Relaxed structures: P-421m BaS3(001) on P41212 SiO2(001)

1 cell of BaS3(001) on 2 of SiO2(001), with [010] along [110]; the film is strained by +2.0% and +2.0% in the plane and −1.2% along its normal. The learned potential PET-MAD placed the film on the substrate, for up to three pairs of terminations. DFT then relaxed up to 6 Å on each side of the interface, with the rest of the substrate held and the rest of the film rigid, and the same atoms of each slab alone.

The interface (10 Ba, 44 O, 30 S and 22 Si atoms), relaxed in r2SCAN+rVV10:
106
Lattice="4.9536 4.9536 0 -4.9536 4.9536 0 0 0 53.76" pbc="T T F"
O -1.911 6.255 7.251
O 3.043 6.255 7.251
Si -3.047 5.896 8.177
Si 1.907 5.896 8.177
O -3.693 4.457 8.476
O 1.261 4.457 8.476
O 1.221 1.936 9.248
O 1.221 6.889 9.248
Si -3.45 3.454 9.723
Si 1.504 3.454 9.723
O -1.915 3.633 10.195
O 3.039 3.633 10.195
O 0.56 3.786 10.984
O 0.56 8.74 10.984
Si -0.968 3.989 11.451
Si 3.986 3.989 11.451
O -1.185 5.525 11.894
O 3.769 5.525 11.894
O -1.302 3.046 12.715
O -1.302 7.999 12.715
Si -1.513 1.513 13.165
Si -1.513 6.466 13.165
O -3.046 6.256 13.615
O 1.908 6.256 13.615
O -0.569 1.174 14.429
O -0.569 6.128 14.429
Si 0.964 0.964 14.879
Si 0.964 5.918 14.879
O -3.779 4.385 15.329
O 1.174 4.385 15.329
O 1.302 1.908 16.143
O 1.303 6.862 16.143
Si -3.441 3.441 16.593
Si 1.513 3.441 16.593
O -1.908 3.651 17.043
O 3.046 3.651 17.043
O 0.569 3.779 17.857
O 0.569 8.733 17.857
Si -0.964 3.989 18.307
Si 3.989 3.989 18.307
O -1.174 5.523 18.757
O 3.779 5.523 18.757
O -1.302 3.046 19.571
O -1.302 7.999 19.571
Si -1.513 1.513 20.021
Si -1.513 6.466 20.021
O -3.066 6.229 20.371
O 1.925 6.24 20.548
O -0.543 1.21 21.286
O -0.594 6.121 21.29
Si -3.951 5.923 21.677
Si 0.927 5.929 21.788
O -3.761 4.39 22.142
O 1.096 4.406 22.29
O 1.514 1.914 22.879
O 1.173 6.897 23.054
Si -3.478 3.481 23.442
Si 1.583 3.411 23.459
O -1.905 3.561 23.839
O 3.051 3.794 23.949
O -0.888 1.174 24.494
O 0.552 3.431 24.746
O 0.592 8.912 24.707
Si -0.931 2.745 24.824
Si 4.044 4.561 24.994
S -1.442 6.298 26.099
O 3.647 4.368 26.509
S -1.581 2.788 26.84
S -1.55 4.901 27.541
Ba 1.446 3.368 27.707
Ba 0.467 8.148 28.156
S 2.954 5.635 29.21
S -0.174 0.59 30.186
S 1.158 5.487 30.223
S -1.929 7.231 30.248
S -2.014 3.694 30.388
S -2.01 5.49 31.425
Ba 0.48 3.017 32.285
Ba 0.478 7.971 32.287
S 2.953 5.493 33.138
S -0.243 0.559 34.251
S 1.196 5.48 34.252
S -1.982 3.737 34.434
S -2.015 7.253 34.433
S -2.002 5.495 35.546
Ba 0.48 3.017 36.401
Ba 0.478 7.971 36.403
S 2.953 5.493 37.253
S -0.243 0.559 38.366
S 1.196 5.48 38.368
S -1.982 3.737 38.55
S -2.015 7.253 38.549
S -2.002 5.495 39.661
Ba 0.48 3.017 40.517
Ba 0.478 7.971 40.518
S 2.954 5.492 41.355
S -0.229 0.541 42.46
S 1.182 5.497 42.463
S -2.002 3.732 42.747
S -1.997 7.258 42.739
S -2.005 5.498 43.838
Ba 0.476 3.021 44.677
Ba 0.476 7.979 44.683
S 2.952 5.496 45.309
S -0.288 0.552 46.483
S 1.236 5.499 46.476

The strained slab of P-421m BaS3(001) alone (10 Ba and 30 S atoms), relaxed in r2SCAN+rVV10:
40
Lattice="4.9536 4.9536 0 -4.9536 4.9536 0 0 0 33.6" pbc="T T F"
S -2.544 4.726 6.753
S 2.409 6.244 6.75
S -2.548 3.007 7.933
Ba -0.069 0.537 8.51
Ba -0.068 5.487 8.511
S 2.404 3.011 9.368
S 0.641 3.01 10.467
S -0.782 7.965 10.46
S -2.548 4.772 10.762
S 2.408 6.2 10.765
S -2.548 3.011 11.879
Ba -0.069 0.532 12.685
Ba -0.07 5.485 12.684
S 2.41 3.008 13.536
S 0.652 3.027 14.649
S -0.786 7.948 14.65
S -2.53 4.768 14.832
S 2.391 6.206 14.832
S -2.543 3.01 15.944
Ba -0.069 0.532 16.801
Ba -0.07 5.485 16.799
S 2.41 3.008 17.651
S 0.652 3.027 18.765
S -0.786 7.948 18.766
S -2.53 4.768 18.947
S 2.391 6.206 18.948
S -2.543 3.01 20.059
Ba -0.069 0.532 20.917
Ba -0.07 5.485 20.915
S 2.409 3.007 21.753
S 0.638 3.009 22.858
S -0.773 7.965 22.861
S -2.548 4.773 23.137
S 2.412 6.2 23.145
S -2.539 3.012 24.236
Ba -0.067 0.54 25.081
Ba -0.066 5.49 25.076
S 2.411 3.01 25.707
S 0.698 3.02 26.881
S -0.826 7.968 26.875

The interface (10 Ba, 44 O, 30 S and 22 Si atoms), relaxed in r2SCAN+rVV10:
106
Lattice="4.9536 4.9536 0 -4.9536 4.9536 0 0 0 53.76" pbc="T T F"
O -0.788 1.311 7.437
O -0.788 6.264 7.437
Si 0.475 0.944 8.182
Si 0.475 5.897 8.182
O -3.851 4.433 8.349
O 1.103 4.433 8.349
O 1.343 1.916 9.117
O 1.343 6.87 9.117
Si -3.424 3.457 9.568
Si 1.529 3.457 9.568
O -1.89 3.669 10.005
O 3.064 3.669 10.005
O 0.587 3.775 10.847
O 0.587 8.728 10.847
Si -0.954 3.99 11.28
Si -0.954 8.944 11.28
O -1.163 5.53 11.718
O 3.791 5.529 11.718
O -1.302 3.046 12.538
O -1.302 7.999 12.538
Si -1.513 1.513 12.988
Si -1.513 6.466 12.988
O -3.046 6.256 13.438
O 1.908 6.256 13.438
O -0.569 1.174 14.252
O -0.569 6.128 14.252
Si 0.964 0.964 14.701
Si 0.964 5.918 14.701
O -3.779 4.385 15.151
O 1.174 4.385 15.151
O 1.302 1.908 15.965
O 1.303 6.862 15.965
Si -3.441 3.441 16.415
Si 1.513 3.441 16.415
O -1.908 3.651 16.865
O 3.046 3.651 16.865
O 0.569 3.779 17.679
O 0.569 8.733 17.679
Si -0.964 3.989 18.129
Si 3.989 3.989 18.129
O -1.174 5.523 18.579
O 3.779 5.523 18.579
O -1.302 3.046 19.393
O -1.302 7.999 19.393
Si -1.513 1.513 19.843
Si -1.513 6.466 19.843
O 1.912 6.093 20.212
O -3.037 6.339 20.354
O -0.604 1.314 21.143
O -0.533 6.072 21.088
Si 1.012 5.851 21.53
Si 0.916 1.032 21.574
O -3.966 4.399 21.834
O 1.237 4.386 22.191
O 1.503 6.904 22.637
O 1.239 1.884 22.917
Si 1.45 8.44 23.076
O -2.016 4.001 23.436
Si 1.412 3.401 23.475
O 2.81 3.508 24.251
O 0.436 8.589 24.306
O -0.812 6.229 24.354
O 0.277 3.797 24.593
Si -1.086 4.663 24.553
Si -0.826 7.778 24.947
S 2.547 6.197 26
S -2.218 4.675 26.38
O -0.725 7.839 26.525
S -2.182 2.758 27.335
Ba -0.113 0.155 27.884
Ba 0.167 5.79 28.045
S 2.397 2.96 28.897
S 0.633 2.995 29.956
S -2.518 4.742 30.099
S -0.807 7.959 30.072
S 2.476 6.171 30.215
S -2.502 3.022 31.273
Ba -0.035 0.51 32.132
Ba -0.036 5.463 32.13
S 2.444 2.986 32.983
S 0.687 3.005 34.096
S -0.752 7.926 34.097
S -2.495 4.746 34.278
S 2.425 6.184 34.279
S -2.508 2.988 35.391
Ba -0.035 0.51 36.248
Ba -0.036 5.463 36.246
S 2.444 2.986 37.098
S 0.687 3.005 38.211
S -0.752 7.926 38.213
S -2.495 4.746 38.394
S 2.425 6.184 38.395
S -2.508 2.988 39.506
Ba -0.035 0.51 40.363
Ba -0.036 5.463 40.362
S 2.444 2.985 41.2
S 0.673 2.988 42.305
S -0.739 7.944 42.308
S -2.513 4.751 42.584
S 2.446 6.178 42.592
S -2.505 2.99 43.683
Ba -0.032 0.518 44.528
Ba -0.032 5.468 44.522
S 2.445 2.989 45.154
S 0.732 2.998 46.328
S -0.792 7.946 46.321
